Relaxed structures from a DFT study of these cases:
- Ta in place of one Al atom in the top plane of the Al-terminated θ-CuAl2(001) surface
- Ta in place of one Al atom 2.3 Å below the Al-terminated θ-CuAl2(001) surface
- Ta in place of one Al atom 4.7 Å below the Al-terminated θ-CuAl2(001) surface

They can include metastable forms, forms that only their symmetry keeps from distorting, and reference structures, such as a clean host or a free molecule. Many lattices were held, and may come from another functional. Learned potentials proposed many of the starting structures, and made any amorphous part.

A slab (47 Al, 20 Cu and 1 Ta atoms), relaxed in rev-vdW-DF2 with the first 24 atoms held:
68
Lattice="8.5418 0 0 0 8.5418 0 0 0 25.7" pbc="T T F"
Al 2.135 0.783 5.5
Al 5.054 2.135 5.5
Al 7.758 2.135 5.5
Al 2.135 3.488 5.5
Al 6.406 5.054 5.5
Al 0.783 6.406 5.5
Al 3.488 6.406 5.5
Al 6.406 7.758 5.5
Cu 0 0 6.717
Cu 4.271 0 6.717
Cu 0 4.271 6.717
Cu 4.271 4.271 6.717
Al 6.406 0.783 7.934
Al 0.783 2.135 7.934
Al 3.488 2.135 7.934
Al 6.406 3.488 7.934
Al 2.135 5.054 7.934
Al 5.054 6.406 7.934
Al 7.758 6.406 7.934
Al 2.135 7.758 7.934
Cu 0 0 9.15
Cu 4.271 0 9.15
Cu 0 4.271 9.15
Cu 4.271 4.271 9.15
Al 2.148 0.773 10.369
Al 5.047 2.135 10.352
Al 7.77 2.135 10.354
Al 2.148 3.497 10.368
Al 6.408 5.033 10.364
Al 0.789 6.407 10.35
Al 3.506 6.407 10.385
Al 6.408 7.779 10.365
Cu 4.285 0.014 11.575
Cu 0.018 4.277 11.553
Cu 4.286 4.257 11.573
Cu 0.018 8.535 11.554
Al 0.794 2.135 12.742
Al 7.763 6.407 12.743
Al 6.43 0.793 12.773
Al 3.518 2.135 12.781
Al 6.429 3.476 12.772
Al 2.176 5.061 12.769
Al 5.044 6.407 12.779
Al 2.175 7.754 12.774
Cu 4.287 0.02 14.024
Cu 0.042 4.283 13.966
Cu 4.288 4.253 14.021
Cu 0.042 8.53 13.97
Al 2.139 0.782 15.147
Al 7.776 2.135 15.147
Al 2.142 3.484 15.138
Al 6.452 5.029 15.074
Al 6.451 7.784 15.074
Al 5.083 2.136 15.243
Al 0.903 6.406 15.156
Al 3.729 6.407 15.351
Cu 0.014 4.369 16.462
Cu 0.003 8.433 16.477
Cu 4.367 0.016 16.579
Cu 4.373 4.258 16.573
Ta 5.973 6.409 17.28
Al 3.233 2.141 17.393
Al 0.565 2.132 17.542
Al 2.258 5.027 17.461
Al 2.253 7.78 17.465
Al 6.509 0.742 17.646
Al 6.519 3.555 17.657
Al 8.519 6.393 18.049

A slab (47 Al, 20 Cu and 1 Ta atoms), relaxed in rev-vdW-DF2 with the first 24 atoms held:
68
Lattice="8.5418 0 0 0 8.5418 0 0 0 25.7" pbc="T T F"
Al 2.135 0.783 5.5
Al 5.054 2.135 5.5
Al 7.758 2.135 5.5
Al 2.135 3.488 5.5
Al 6.406 5.054 5.5
Al 0.783 6.406 5.5
Al 3.488 6.406 5.5
Al 6.406 7.758 5.5
Cu 0 0 6.717
Cu 4.271 0 6.717
Cu 0 4.271 6.717
Cu 4.271 4.271 6.717
Al 6.406 0.783 7.934
Al 0.783 2.135 7.934
Al 3.488 2.135 7.934
Al 6.406 3.488 7.934
Al 2.135 5.054 7.934
Al 5.054 6.406 7.934
Al 7.758 6.406 7.934
Al 2.135 7.758 7.934
Cu 0 0 9.15
Cu 4.271 0 9.15
Cu 0 4.271 9.15
Cu 4.271 4.271 9.15
Al 5.078 2.136 10.329
Al 2.148 0.781 10.358
Al 7.789 2.136 10.364
Al 2.148 3.491 10.358
Al 6.421 5.041 10.352
Al 0.781 6.407 10.357
Al 3.514 6.407 10.383
Al 6.421 7.773 10.352
Cu 4.312 0.012 11.549
Cu 4.312 4.261 11.549
Cu 0.027 4.286 11.579
Cu 0.027 8.529 11.58
Al 3.536 2.137 12.745
Al 6.455 0.779 12.791
Al 0.801 2.137 12.774
Al 6.456 3.496 12.792
Al 2.197 5.069 12.757
Al 5.093 6.408 12.753
Al 7.781 6.408 12.815
Al 2.197 7.746 12.759
Cu 4.338 0.023 13.985
Cu 0.038 4.3 14.017
Cu 4.339 4.253 13.984
Cu 0.037 8.517 14.017
Al 2.232 0.788 15.033
Al 5.248 2.138 15.028
Al 2.233 3.492 15.034
Al 1.007 6.409 15.127
Al 3.746 6.408 15.149
Al 7.953 2.139 15.225
Al 6.434 5.021 15.254
Al 6.433 7.796 15.252
Cu 0.264 0.016 16.509
Cu 0.264 4.262 16.509
Cu 4.438 0.373 16.602
Cu 4.439 3.906 16.603
Al 2.683 2.14 17.382
Al 2.474 5.108 17.427
Ta 5.288 6.411 17.402
Al 2.473 7.714 17.427
Al 8.02 6.411 17.535
Al 6.62 0.239 17.921
Al 0.017 2.14 17.936
Al 6.621 4.044 17.925

A slab (47 Al, 20 Cu and 1 Ta atoms), relaxed in rev-vdW-DF2 with the first 24 atoms held:
68
Lattice="8.5418 0 0 0 8.5418 0 0 0 25.7" pbc="T T F"
Al 2.135 0.783 5.5
Al 5.054 2.135 5.5
Al 7.758 2.135 5.5
Al 2.135 3.488 5.5
Al 6.406 5.054 5.5
Al 0.783 6.406 5.5
Al 3.488 6.406 5.5
Al 6.406 7.758 5.5
Cu 0 0 6.717
Cu 4.271 0 6.717
Cu 0 4.271 6.717
Cu 4.271 4.271 6.717
Al 6.406 0.783 7.934
Al 0.783 2.135 7.934
Al 3.488 2.135 7.934
Al 6.406 3.488 7.934
Al 2.135 5.054 7.934
Al 5.054 6.406 7.934
Al 7.758 6.406 7.934
Al 2.135 7.758 7.934
Cu 0 0 9.15
Cu 4.271 0 9.15
Cu 0 4.271 9.15
Cu 4.271 4.271 9.15
Al 0.787 6.407 10.349
Al 2.151 0.774 10.381
Al 5.046 2.135 10.36
Al 7.77 2.135 10.351
Al 2.151 3.495 10.38
Al 6.425 5.049 10.368
Al 3.515 6.407 10.384
Al 6.425 7.765 10.369
Cu 0.036 0.007 11.554
Cu 0.036 4.264 11.553
Cu 4.288 4.279 11.566
Cu 4.288 8.534 11.567
Al 6.488 0.79 12.725
Al 0.832 2.136 12.73
Al 6.487 3.483 12.725
Al 5.191 6.407 12.731
Al 3.563 2.136 12.778
Al 2.174 5.071 12.813
Al 7.907 6.406 12.808
Al 2.174 7.744 12.815
Cu 0.099 0.087 13.989
Cu 0.1 4.185 13.988
Cu 4.427 4.276 13.963
Cu 4.429 8.539 13.965
Al 5.277 2.137 15.105
Al 6.625 5.049 15.149
Al 3.627 6.407 15.136
Al 2.277 0.745 15.181
Al 2.278 3.528 15.18
Ta 0.889 6.407 15.217
Al 6.625 7.761 15.151
Al 7.965 2.137 15.286
Cu 4.514 0.008 16.413
Cu 4.512 4.262 16.411
Cu 0.202 0.022 16.619
Cu 0.206 4.248 16.618
Al 3.756 2.133 17.445
Al 2.405 5.101 17.442
Al 7.662 6.404 17.426
Al 2.405 7.712 17.439
Al 6.586 0.832 17.499
Al 1.11 2.135 17.536
Al 6.587 3.453 17.501
Al 5.013 6.405 17.559

A slab (47 Al, 20 Cu and 1 Ta atoms), relaxed in rev-vdW-DF2 with the first 24 atoms held:
68
Lattice="8.5418 0 0 0 8.5418 0 0 0 25.7" pbc="T T F"
Al 2.135 0.783 5.5
Al 5.054 2.135 5.5
Al 7.758 2.135 5.5
Al 2.135 3.488 5.5
Al 6.406 5.054 5.5
Al 0.783 6.406 5.5
Al 3.488 6.406 5.5
Al 6.406 7.758 5.5
Cu 0 0 6.717
Cu 4.271 0 6.717
Cu 0 4.271 6.717
Cu 4.271 4.271 6.717
Al 6.406 0.783 7.934
Al 0.783 2.135 7.934
Al 3.488 2.135 7.934
Al 6.406 3.488 7.934
Al 2.135 5.054 7.934
Al 5.054 6.406 7.934
Al 7.758 6.406 7.934
Al 2.135 7.758 7.934
Cu 0 0 9.15
Cu 4.271 0 9.15
Cu 0 4.271 9.15
Cu 4.271 4.271 9.15
Al 2.088 0.785 10.343
Al 7.724 2.135 10.33
Al 2.088 3.485 10.342
Al 3.388 6.406 10.333
Al 4.986 2.135 10.385
Al 6.393 5.07 10.386
Al 0.67 6.406 10.421
Al 6.392 7.741 10.387
Cu 8.481 0.078 11.563
Cu 8.481 4.191 11.563
Cu 4.146 4.273 11.555
Cu 4.146 8.538 11.555
Al 3.396 2.135 12.738
Ta 7.565 6.405 12.75
Al 6.319 0.738 12.772
Al 0.709 2.134 12.801
Al 6.32 3.53 12.77
Al 1.966 5.053 12.773
Al 4.891 6.406 12.753
Al 1.966 7.757 12.773
Cu 4.134 0.007 13.971
Cu 4.134 4.262 13.971
Cu 8.457 0.057 14.055
Cu 8.458 4.211 14.055
Al 4.981 2.135 15.129
Al 6.342 5.082 15.145
Al 3.338 6.406 15.136
Al 6.341 7.726 15.145
Al 2.048 0.796 15.205
Al 2.048 3.471 15.206
Al 0.616 6.405 15.183
Al 7.686 2.134 15.259
Cu 4.197 4.292 16.423
Cu 4.197 8.52 16.424
Cu 8.453 0.022 16.579
Cu 8.455 4.246 16.579
Al 2.067 5.104 17.442
Al 4.957 6.405 17.449
Al 2.064 7.711 17.445
Al 6.28 0.807 17.46
Al 0.868 2.133 17.508
Al 3.504 2.136 17.473
Al 6.281 3.467 17.461
Al 7.581 6.404 17.502
